Relaxed structures from a DFT study of these cases:
- Cl on S's site with added H near the interface of amorphous HfO2 on monolayer MoS2
- Cl on S's site near the interface of amorphous HfO2 on monolayer MoS2

They can include metastable forms and reference structures, such as a clean host or a free molecule. Learned potentials proposed many of the starting structures, and made any amorphous part.

A periodic cell (ClH8Hf46Mo16O96S31, charge -3), relaxed in HSE06+D3(BJ):
198
Lattice="12.6898 0 0 0 10.9897 0 0 0 19.6023" pbc="T T T"
S 6.87 1.541 1.355
S 3.641 1.583 1.417
S 5.261 4.316 1.424
S 8.472 9.798 1.403
S 0.51 1.578 1.497
S 10.099 1.598 1.455
S 2.052 4.343 1.479
S 8.422 4.258 1.492
S 11.606 4.309 1.486
S 10.022 7.022 1.455
S 0.501 7.077 1.47
S 3.668 7.099 1.482
S 6.851 7.05 1.45
S 2.106 9.843 1.472
S 11.636 9.829 1.454
S 5.269 9.886 1.481
Mo 8.477 0.662 2.848
Mo 5.261 0.816 2.929
Mo 6.726 3.299 2.933
Mo 2.101 0.679 3.016
Mo 11.618 0.651 3.021
Mo 0.499 3.411 3.034
Mo 3.661 3.417 2.968
Mo 10.035 3.376 3.031
Mo 5.264 6.144 2.983
Mo 8.417 6.123 2.989
Mo 11.609 6.146 3.009
Mo 2.093 6.168 3.01
Mo 0.521 8.909 2.995
Mo 3.69 8.933 2.999
Mo 6.871 8.909 2.955
Mo 10.038 8.882 2.954
S 8.428 9.87 4.438
S 3.728 1.633 4.539
S 8.335 4.22 4.497
S 2.112 4.334 4.544
S 5.25 4.264 4.518
S 0.514 7.079 4.539
S 3.705 7.085 4.533
S 6.846 7.081 4.507
S 9.992 7.061 4.519
S 2.111 9.829 4.545
S 11.608 9.783 4.507
S 5.324 9.938 4.475
S 9.92 1.528 4.556
S 0.503 1.571 4.557
S 11.597 4.331 4.563
Cl 6.494 1.711 6.333
H 10.712 7.396 6.742
H 7.704 10.909 6.906
H 8.505 3.311 7.219
O 1.739 1.969 7.265
O 11.386 2.537 7.322
O 11.467 7.47 7.339
O 11.219 10.624 7.305
H 5.541 5.412 7.4
O 8.523 10.681 7.359
Hf 10.037 1.169 7.522
O 0.838 4.727 7.63
O 5.959 6.263 7.587
O 2.874 6.61 7.657
O 4.502 3.882 7.825
O 3.535 9.747 7.855
O 8.619 2.819 8.043
O 1.137 9.703 8.009
Hf 2.807 4.736 8.301
Hf 2.291 0.447 8.354
O 4.295 1.032 8.43
Hf 0.313 2.818 8.351
O 10.277 5.023 8.383
Hf 11.882 9.224 8.42
O 6.787 8.968 8.498
Hf 5.717 2.517 8.564
Hf 12.047 5.792 8.581
Hf 2.485 8.189 8.672
Hf 5.19 10.176 8.893
O 0.541 7.464 9.123
O 6.732 0.592 9.28
O 0.309 1.085 9.339
Hf 6.452 7.052 9.255
O 9.95 8.765 9.418
Hf 8.366 10.028 9.383
O 9.767 0.643 9.455
O 6.758 4.205 9.519
O 8.313 6.345 9.475
O 2.219 3.188 9.615
Hf 8.878 4.326 9.598
O 4.539 8.05 9.606
O 12.514 4.222 9.914
O 2.908 5.532 10.196
O 2.387 0.097 10.373
O 12.366 9.662 10.384
O 11.451 6.503 10.478
O 5.206 2.45 10.56
O 10.376 3.133 10.615
O 2.311 8.241 10.804
O 5.021 10.505 10.83
Hf 9.46 7.283 10.941
O 7.69 8.479 10.856
O 5.733 6.12 11.025
O 7.823 2.573 11.095
Hf 0.417 0.463 11.218
Hf 0.118 7.904 11.209
Hf 9.563 1.498 11.325
Hf 3.88 6.911 11.312
O 8.142 10.861 11.319
Hf 6.36 1.003 11.423
O 9.526 5.288 11.406
Hf 2.193 3.951 11.469
Hf 6.107 4.059 11.517
Hf 11.451 4.624 11.642
Hf 3.274 10.12 11.897
O 0.755 5.365 12.003
O 1.048 2.246 12.12
O 10.881 8.205 12.145
O 11.303 0.713 12.226
O 4.139 4.196 12.283
O 4.485 8.53 12.503
O 1.303 10.174 12.521
Hf 7.521 9.245 12.764
O 7.433 4.612 13.035
O 8.53 7.342 12.995
O 3.775 0.525 13.123
O 6.106 2.357 13.072
O 3.014 6.485 13.145
O 0.768 7.825 13.064
O 6.391 10.816 13.191
O 9.076 1.625 13.321
O 11.574 3.544 13.387
O 9.211 9.773 13.534
O 2.043 3.971 13.704
O 11.46 6.115 13.691
Hf 1.044 6.02 14.01
Hf 10.443 0.299 14.148
Hf 10.304 7.894 14.071
Hf 0.572 2.548 14.155
O 5.285 5.908 14.179
Hf 7.79 2.951 14.291
Hf 4.283 7.686 14.346
Hf 3.905 4.422 14.439
Hf 7.318 6.225 14.39
O 6.447 8.257 14.392
Hf 0.859 9.391 14.417
Hf 5.175 0.833 14.471
O 11.513 9.527 14.551
O 0.943 0.479 14.683
O 2.818 9.045 14.857
O 4.048 2.454 15.129
O 9.267 6.132 15.141
Hf 10.83 4.736 15.191
O 11.697 1.712 15.349
O 0.201 4.512 15.34
O 0.605 7.48 15.406
O 9.451 3.23 15.453
O 7.074 4.481 15.502
O 2.706 5.794 15.469
O 6.793 1.738 15.576
O 4.972 10.249 15.705
O 9.456 0.476 15.816
O 9.206 8.654 15.883
O 1.505 2.536 16.111
O 4.506 7.745 16.349
O 11.248 6.473 16.471
O 7.115 6.872 16.461
O 4.546 4.467 16.572
Hf 6.348 8.831 16.618
Hf 0.535 0.666 16.725
O 0.901 9.623 16.659
Hf 3.177 9.465 16.866
Hf 10.479 2.032 17.041
Hf 3.482 2.416 17.087
Hf 9.434 7.068 17.13
O 7.344 10.476 17.141
O 11.096 4.019 17.156
O 2.598 0.477 17.284
Hf 0.479 3.933 17.308
Hf 6.469 5.018 17.326
Hf 0.085 7.675 17.276
O 11.332 0.075 17.405
Hf 3.066 5.944 17.448
Hf 9.513 10.142 17.37
Hf 6.981 1.485 17.569
O 2.319 7.863 17.784
O 5.034 1.565 17.902
O 0.895 5.872 17.85
O 10.861 8.424 17.931
O 12.49 2.158 18.001
O 2.506 3.958 18.018
O 7.113 3.382 18.093
O 9.006 1.2 18.177
O 8.409 5.621 18.218
O 8.194 8.462 18.229
O 4.927 9.268 18.151
O 4.928 6.023 18.481
H 8.732 4.937 18.813
H 5.116 9.854 18.895
H 5.074 6.671 19.177
H 8.065 8.385 19.178

A periodic cell (ClH8Hf46Mo16O96S31, charge -3), relaxed in HSE06+D3(BJ):
198
Lattice="12.6898 0 0 0 10.9897 0 0 0 19.6023" pbc="T T T"
S 6.855 1.513 1.399
S 3.632 1.552 1.444
S 5.235 4.273 1.437
S 8.471 9.76 1.425
S 0.501 1.538 1.514
S 10.084 1.549 1.484
S 8.48 4.241 1.47
S 2.069 4.286 1.516
S 11.625 4.267 1.507
S 0.509 7.03 1.487
S 3.657 7.048 1.492
S 6.858 7.001 1.455
S 10.038 6.991 1.466
S 2.102 9.797 1.484
S 5.273 9.791 1.471
S 11.636 9.79 1.475
Mo 8.457 0.611 2.894
Mo 5.248 0.669 2.93
Mo 6.814 3.34 2.914
Mo 2.091 0.631 3.029
Mo 11.615 0.61 3.042
Mo 10.045 3.345 3.047
Mo 3.676 3.364 3.013
Mo 2.096 6.12 3.032
Mo 5.262 6.103 2.987
Mo 8.434 6.082 2.994
Mo 11.618 6.107 3.026
Mo 10.039 8.842 2.974
Mo 0.522 8.862 3.011
Mo 3.692 8.878 3.011
Mo 6.874 8.85 2.968
Mo 0.506 3.365 3.061
S 3.725 1.545 4.54
S 5.292 4.242 4.513
S 8.375 4.207 4.521
S 3.709 7.039 4.546
S 6.852 7.024 4.512
S 9.997 7.021 4.531
S 11.611 9.74 4.526
S 5.327 9.847 4.504
S 8.42 9.81 4.468
S 0.5 1.522 4.578
S 9.919 1.495 4.576
S 2.12 4.288 4.576
S 11.607 4.294 4.583
S 0.519 7.037 4.559
S 2.111 9.781 4.556
Cl 6.471 1.714 6.312
H 10.703 7.407 6.746
H 7.698 10.928 6.899
H 8.498 3.327 7.209
O 1.738 1.99 7.263
O 11.381 2.554 7.323
O 11.46 7.484 7.338
O 11.215 10.64 7.302
H 5.538 5.427 7.392
O 8.517 10.701 7.354
Hf 10.034 1.184 7.515
O 0.835 4.743 7.628
O 5.952 6.279 7.584
O 2.87 6.623 7.655
O 4.499 3.894 7.816
O 3.532 9.762 7.85
O 8.603 2.832 8.033
O 1.134 9.718 8.004
Hf 2.29 0.464 8.348
Hf 0.31 2.834 8.35
Hf 2.804 4.748 8.296
O 4.292 1.048 8.427
O 10.274 5.036 8.377
Hf 11.88 9.239 8.415
O 6.785 8.983 8.493
Hf 5.718 2.531 8.555
Hf 12.043 5.807 8.577
Hf 2.482 8.205 8.667
Hf 5.188 10.191 8.886
O 0.538 7.48 9.117
O 6.73 0.608 9.272
O 0.307 1.099 9.335
Hf 6.449 7.067 9.251
O 9.763 0.658 9.449
O 9.947 8.78 9.413
Hf 8.364 10.043 9.376
O 6.755 4.222 9.513
O 8.311 6.36 9.468
O 2.216 3.203 9.612
Hf 8.875 4.34 9.592
O 4.536 8.065 9.602
O 12.51 4.237 9.911
O 2.908 5.545 10.192
O 2.385 0.111 10.367
O 12.363 9.677 10.379
O 11.449 6.517 10.473
O 5.205 2.466 10.552
O 10.373 3.148 10.609
O 2.308 8.255 10.799
O 5.02 10.52 10.823
Hf 9.457 7.298 10.935
O 7.688 8.493 10.85
O 5.731 6.135 11.021
O 7.82 2.588 11.088
Hf 0.415 0.478 11.213
Hf 0.115 7.919 11.203
Hf 9.561 1.512 11.318
Hf 3.877 6.926 11.307
O 8.139 10.876 11.313
Hf 6.357 1.019 11.415
O 9.523 5.303 11.4
Hf 2.193 3.965 11.467
Hf 6.105 4.074 11.511
Hf 11.448 4.639 11.638
Hf 3.273 10.134 11.891
O 0.753 5.377 11.999
O 1.047 2.26 12.117
O 10.879 8.22 12.139
O 11.301 0.728 12.221
O 4.138 4.209 12.28
O 4.484 8.545 12.498
O 1.301 10.187 12.515
Hf 7.519 9.259 12.758
O 7.43 4.627 13.031
O 8.528 7.356 12.99
O 3.772 0.542 13.115
O 6.105 2.372 13.066
O 3.012 6.499 13.141
O 0.765 7.839 13.058
O 6.388 10.831 13.184
O 9.073 1.64 13.315
O 11.572 3.558 13.383
O 9.208 9.788 13.529
O 2.042 3.984 13.7
O 11.458 6.129 13.687
Hf 1.042 6.033 14.006
Hf 10.441 0.315 14.143
Hf 10.302 7.908 14.065
Hf 0.571 2.562 14.15
O 5.284 5.922 14.177
Hf 7.789 2.966 14.285
Hf 4.281 7.701 14.341
Hf 3.904 4.436 14.437
Hf 7.317 6.239 14.387
O 6.446 8.272 14.388
Hf 0.856 9.405 14.41
Hf 5.173 0.849 14.463
O 11.511 9.542 14.544
O 0.943 0.493 14.678
O 2.815 9.057 14.85
O 4.047 2.468 15.126
O 9.266 6.148 15.137
Hf 10.829 4.75 15.187
O 11.697 1.725 15.344
O 0.2 4.526 15.336
O 9.45 3.244 15.448
O 0.601 7.494 15.4
O 7.074 4.495 15.499
O 2.705 5.808 15.466
O 6.792 1.751 15.569
O 4.971 10.261 15.692
O 9.454 0.491 15.811
O 9.209 8.668 15.878
O 1.505 2.55 16.107
O 4.504 7.759 16.346
O 11.248 6.482 16.47
O 7.114 6.888 16.459
O 4.546 4.482 16.568
Hf 6.344 8.846 16.608
Hf 0.536 0.68 16.72
O 0.901 9.637 16.653
Hf 3.172 9.478 16.858
Hf 10.479 2.045 17.037
Hf 3.483 2.429 17.085
Hf 9.436 7.083 17.127
O 7.342 10.487 17.138
O 11.096 4.03 17.153
O 2.598 0.491 17.279
Hf 0.479 3.946 17.304
Hf 6.471 5.03 17.324
Hf 0.085 7.687 17.272
O 11.332 0.089 17.4
Hf 3.067 5.957 17.446
Hf 9.514 10.155 17.364
Hf 6.982 1.498 17.561
O 0.896 5.884 17.848
O 2.317 7.877 17.779
O 5.035 1.575 17.898
O 10.866 8.438 17.926
O 12.491 2.171 17.998
O 2.506 3.971 18.017
O 7.11 3.393 18.093
O 4.921 9.294 18.137
O 9.005 1.213 18.173
O 8.414 5.63 18.209
O 8.205 8.478 18.229
O 4.93 6.03 18.48
H 8.744 4.942 18.795
H 5.112 9.903 18.86
H 5.077 6.652 19.198
H 8.085 8.417 19.182

A periodic cell (H8Hf46Mo16O96S32), relaxed in r2SCAN+rVV10:
198
Lattice="12.6898 0 0 0 10.9897 0 0 0 19.6023" pbc="T T T"
S 0.594 1.409 1.545
S 3.741 1.415 1.548
S 6.913 1.411 1.511
S 10.117 1.418 1.539
S 8.529 4.139 1.52
S 11.708 4.142 1.53
S 5.326 4.152 1.527
S 0.601 6.898 1.523
S 6.915 6.902 1.501
S 10.115 6.887 1.485
S 2.187 9.667 1.533
S 5.33 9.666 1.549
S 8.523 9.679 1.512
S 11.718 9.662 1.492
S 2.167 4.151 1.569
S 3.734 6.92 1.56
Mo 8.513 5.989 3.047
Mo 10.125 8.728 3.03
Mo 2.167 0.495 3.112
Mo 5.339 0.501 3.097
Mo 8.508 0.505 3.07
Mo 11.694 0.481 3.087
Mo 0.585 3.233 3.119
Mo 3.759 3.241 3.111
Mo 6.928 3.244 3.068
Mo 10.112 3.249 3.095
Mo 2.171 5.988 3.11
Mo 5.343 5.992 3.078
Mo 11.697 5.986 3.07
Mo 0.596 8.732 3.07
Mo 3.759 8.744 3.107
Mo 6.926 8.733 3.061
S 6.927 1.422 4.639
S 10.082 1.401 4.641
S 5.361 4.168 4.641
S 8.51 4.174 4.629
S 0.581 6.908 4.647
S 6.94 6.91 4.617
S 10.089 6.905 4.59
S 8.533 9.625 4.572
S 11.695 9.62 4.605
S 0.561 1.388 4.658
S 3.758 1.409 4.67
S 2.182 4.158 4.68
S 11.686 4.177 4.653
S 3.772 6.905 4.657
S 2.163 9.643 4.658
S 5.362 9.651 4.656
H 8.245 10.113 6.683
H 10.461 7.438 7.001
O 1.711 2.039 7.222
H 8.244 3.408 7.155
O 11.285 2.577 7.333
O 11.117 10.665 7.266
H 5.514 5.428 7.423
O 11.349 7.515 7.373
O 8.367 10.794 7.355
Hf 9.944 1.198 7.549
O 5.926 6.302 7.545
O 0.809 4.765 7.607
O 2.858 6.623 7.621
O 4.545 3.874 7.78
O 3.525 9.795 7.816
O 8.169 2.811 7.92
O 1.122 9.78 7.962
Hf 2.317 0.517 8.317
O 4.387 1.089 8.257
Hf 0.259 2.854 8.34
Hf 2.813 4.729 8.264
O 10.233 4.986 8.344
Hf 11.875 9.291 8.407
O 6.783 8.974 8.475
Hf 12.008 5.82 8.565
Hf 2.472 8.221 8.633
Hf 5.808 2.589 8.655
Hf 5.197 10.209 8.845
O 0.514 7.511 9.057
O 6.717 0.673 9.247
O 0.256 1.11 9.294
Hf 6.42 7.04 9.258
O 9.69 0.714 9.445
O 8.331 6.43 9.423
O 9.923 8.847 9.41
Hf 8.317 10.059 9.406
O 2.197 3.197 9.575
O 6.691 4.404 9.555
Hf 8.825 4.398 9.611
O 4.514 8.084 9.572
O 12.498 4.257 9.902
O 2.92 5.554 10.148
O 2.385 0.177 10.32
O 11.41 6.545 10.444
O 12.349 9.703 10.36
O 5.166 2.538 10.519
O 10.342 3.189 10.579
O 2.275 8.29 10.764
O 7.66 8.538 10.849
O 5.008 10.572 10.779
Hf 9.432 7.352 10.94
O 7.777 2.652 11.01
O 5.719 6.225 11.093
Hf 0.383 0.52 11.19
Hf 0.097 7.933 11.177
Hf 9.53 1.567 11.324
Hf 3.836 6.967 11.3
O 8.096 10.931 11.316
Hf 6.322 1.064 11.426
Hf 2.156 3.997 11.436
O 9.476 5.338 11.381
Hf 6.064 4.162 11.553
Hf 11.42 4.674 11.635
Hf 3.255 10.186 11.857
O 0.733 5.437 11.96
O 1.01 2.302 12.088
O 10.862 8.264 12.129
O 11.268 0.759 12.203
O 4.101 4.261 12.272
O 4.46 8.602 12.485
O 1.291 10.245 12.49
Hf 7.485 9.3 12.763
O 6.08 2.438 13.039
O 7.42 4.682 13.031
O 8.505 7.396 12.989
O 0.732 7.888 13.036
O 3.761 0.623 13.053
O 2.981 6.555 13.142
O 6.36 10.882 13.183
O 9.033 1.695 13.304
O 11.534 3.58 13.367
O 9.181 9.835 13.524
O 11.423 6.153 13.646
O 2.009 4.027 13.677
Hf 1.017 6.076 13.989
Hf 10.409 0.358 14.143
Hf 0.552 2.597 14.139
Hf 10.288 7.943 14.062
O 5.252 5.959 14.191
Hf 7.764 3.022 14.283
Hf 4.258 7.755 14.335
Hf 3.869 4.473 14.44
Hf 7.286 6.291 14.391
O 6.418 8.323 14.394
Hf 0.833 9.457 14.385
Hf 5.126 0.892 14.45
O 11.483 9.589 14.558
O 0.939 0.543 14.668
O 2.789 9.106 14.837
O 4.018 2.51 15.132
O 9.228 6.174 15.132
Hf 10.798 4.784 15.169
O 11.676 1.764 15.349
O 0.168 4.567 15.321
O 0.603 7.537 15.38
O 6.754 1.795 15.539
O 9.417 3.276 15.463
O 7.043 4.534 15.511
O 2.668 5.829 15.474
O 4.941 10.307 15.67
O 9.413 0.541 15.816
O 9.149 8.719 15.88
O 1.495 2.599 16.107
O 11.22 6.565 16.398
O 4.48 7.805 16.363
O 7.084 6.935 16.473
O 4.521 4.51 16.601
Hf 6.32 8.9 16.587
O 0.873 9.681 16.645
Hf 0.51 0.724 16.716
Hf 3.131 9.52 16.847
Hf 10.455 2.097 17.039
Hf 3.465 2.468 17.096
Hf 9.402 7.117 17.105
O 11.064 4.099 17.159
Hf 0.056 7.738 17.244
O 7.31 10.537 17.17
O 2.574 0.536 17.297
Hf 0.457 3.992 17.291
Hf 6.431 5.077 17.327
O 11.304 0.128 17.412
Hf 3.037 5.997 17.444
Hf 9.49 10.191 17.36
Hf 6.978 1.562 17.508
O 0.856 5.933 17.846
O 2.3 7.922 17.802
O 5.031 1.577 17.919
O 10.835 8.47 17.934
O 12.465 2.222 18.012
O 7.058 3.445 18.147
O 2.481 4.007 18.05
O 4.888 9.436 18.144
O 8.978 1.285 18.198
O 8.404 5.664 18.224
O 8.177 8.51 18.25
O 4.905 6.109 18.513
H 5.085 10.301 18.536
H 8.781 4.874 18.63
H 5.066 6.929 18.997
H 8.047 8.329 19.186

A periodic cell (ClH9Hf46Mo16O96S31, charge -4), relaxed in r2SCAN+rVV10:
199
Lattice="12.6898 0 0 0 10.9897 0 0 0 19.6023" pbc="T T T"
S 4.088 1.101 1.282
S 7.368 1.098 1.295
S 5.721 3.92 1.271
S 4.077 6.588 1.333
S 2.464 9.323 1.299
S 0.855 1.109 1.39
S 2.483 3.816 1.357
S 12.011 3.883 1.443
S 0.891 6.608 1.383
S 7.328 6.656 1.445
S 5.684 9.412 1.438
S 8.864 3.902 1.516
S 10.469 6.671 1.468
S 8.867 9.426 1.537
S 11.99 9.421 1.458
S 10.447 1.169 1.557
Mo 2.485 0.16 2.793
Mo 4.224 2.926 2.81
Mo 5.731 0.38 2.861
Mo 7.146 2.882 2.924
Mo 2.518 5.671 2.894
Mo 5.688 5.692 2.909
Mo 0.927 8.44 2.933
Mo 4.037 8.425 2.882
Mo 12.051 0.228 3.05
Mo 0.924 2.923 2.961
Mo 12.047 5.721 2.999
Mo 8.898 5.772 3.029
Mo 7.251 8.469 2.997
Mo 10.462 8.475 3.043
Mo 8.825 0.274 3.064
Mo 10.475 3.016 3.063
S 2.627 3.787 4.413
S 4.091 6.601 4.439
S 2.533 9.392 4.438
S 5.597 9.47 4.423
S 1.068 1.103 4.501
S 5.624 3.844 4.513
S 8.759 3.88 4.531
S 0.997 6.608 4.502
S 7.218 6.625 4.521
S 12.091 9.359 4.55
S 7.16 1.154 4.626
S 10.444 1.188 4.649
S 12.105 3.91 4.562
S 10.485 6.642 4.604
S 8.813 9.38 4.57
Cl 3.979 0.766 5.861
H 8.965 10.152 6.636
H 11.531 7.546 6.703
H 9.019 3.483 7.1
H 5.181 1.239 7.22
H 6.337 5.586 7.314
O 12.027 10.76 7.255
Hf 10.778 1.229 7.375
O 12.099 2.626 7.415
O 12.241 7.622 7.36
O 9.26 10.728 7.361
O 2.685 2.513 7.544
O 6.832 6.367 7.595
O 1.602 4.889 7.694
O 3.745 6.562 7.784
O 8.992 2.967 7.932
O 5.47 3.907 7.923
O 1.973 9.838 7.919
O 4.392 9.871 8.019
Hf 3.048 0.593 8.199
O 5.414 1.202 8.199
Hf 3.639 4.6 8.317
O 11.124 5.061 8.363
Hf 0.046 9.384 8.393
Hf 1.008 3.016 8.473
O 7.683 8.99 8.541
Hf 0.172 5.971 8.576
Hf 3.343 8.242 8.633
Hf 6.868 2.77 8.716
Hf 6.122 10.211 8.879
O 1.377 7.626 9.093
O 1.139 1.158 9.231
O 7.608 0.724 9.27
Hf 7.325 7.025 9.313
O 10.513 0.826 9.356
Hf 9.22 10.127 9.396
O 9.273 6.535 9.456
O 10.841 8.941 9.462
Hf 9.752 4.496 9.637
O 7.604 4.584 9.626
O 5.451 8.112 9.606
O 3.009 3.299 9.814
O 0.631 4.41 9.961
O 3.881 5.575 10.243
O 3.293 0.278 10.261
O 0.569 9.824 10.355
O 6.105 2.624 10.54
O 12.305 6.67 10.497
O 11.244 3.287 10.616
O 3.173 8.375 10.744
O 5.915 10.636 10.788
O 8.673 2.723 10.93
O 8.571 8.617 10.903
Hf 10.344 7.455 10.989
Hf 1.328 0.642 11.162
O 6.627 6.298 11.202
Hf 0.986 8.074 11.2
O 9.005 0.018 11.324
Hf 10.439 1.625 11.26
Hf 4.742 7.064 11.298
Hf 7.233 1.124 11.434
O 10.377 5.436 11.419
Hf 3.121 4.129 11.584
Hf 6.982 4.23 11.635
Hf 12.318 4.792 11.701
Hf 4.147 10.297 11.836
O 1.625 5.512 12.036
O 12.178 0.849 12.139
O 1.918 2.38 12.164
O 11.779 8.388 12.166
O 5.065 4.252 12.401
O 5.303 8.707 12.511
O 2.187 10.347 12.476
Hf 8.402 9.378 12.803
O 4.697 0.714 13.033
O 9.441 7.478 13.031
O 1.671 7.987 13.05
O 7.045 2.484 13.053
O 8.364 4.73 13.063
O 3.889 6.588 13.128
O 7.261 10.947 13.199
O 9.948 1.8 13.255
O 12.44 3.675 13.414
O 10.099 9.935 13.532
O 12.324 6.251 13.674
O 2.919 4.125 13.775
Hf 1.93 6.183 14.04
Hf 11.331 0.474 14.105
Hf 11.21 8.04 14.11
Hf 1.459 2.692 14.185
O 6.174 6.039 14.198
Hf 8.677 3.06 14.351
Hf 8.203 6.364 14.413
Hf 5.144 7.816 14.352
O 7.321 8.387 14.397
Hf 1.749 9.561 14.406
Hf 6.04 0.969 14.487
Hf 4.79 4.572 14.521
O 12.402 9.712 14.54
O 1.863 0.641 14.677
O 3.688 9.186 14.862
O 4.909 2.574 15.144
Hf 11.709 4.87 15.212
O 10.139 6.231 15.165
O 12.584 1.849 15.351
O 1.079 4.689 15.374
O 1.449 7.653 15.395
O 10.34 3.346 15.472
O 7.934 4.603 15.506
O 3.603 6.005 15.493
O 7.647 1.848 15.594
O 5.83 10.383 15.685
O 10.349 0.628 15.77
O 10.099 8.76 15.847
O 2.371 2.702 16.14
O 5.392 7.871 16.344
O 12.123 6.638 16.451
O 8.014 6.993 16.474
O 5.43 4.596 16.578
Hf 7.227 8.942 16.643
O 1.768 9.779 16.649
Hf 1.408 0.819 16.735
Hf 4.065 9.64 16.874
O 8.259 10.602 17
Hf 11.35 2.172 17.055
Hf 4.344 2.571 17.118
Hf 10.306 7.194 17.147
O 11.96 4.177 17.177
O 3.465 0.633 17.269
Hf 0.96 7.848 17.288
Hf 10.398 10.276 17.322
O 12.21 0.209 17.385
Hf 1.358 4.096 17.354
Hf 7.368 5.115 17.351
Hf 3.964 6.128 17.506
Hf 7.821 1.541 17.624
O 1.772 6.053 17.836
O 3.21 8.041 17.778
O 5.885 1.723 17.915
O 11.723 8.572 17.913
O 0.656 2.304 18.004
O 8.038 3.45 18.035
O 3.389 4.144 18.02
O 5.827 9.556 18.097
O 9.883 1.287 18.157
O 9.302 5.706 18.21
O 9.051 8.619 18.21
O 5.862 6.181 18.45
H 9.649 5.032 18.81
H 5.848 9.555 19.084
H 8.946 8.67 19.181
H 6.05 6.533 19.336
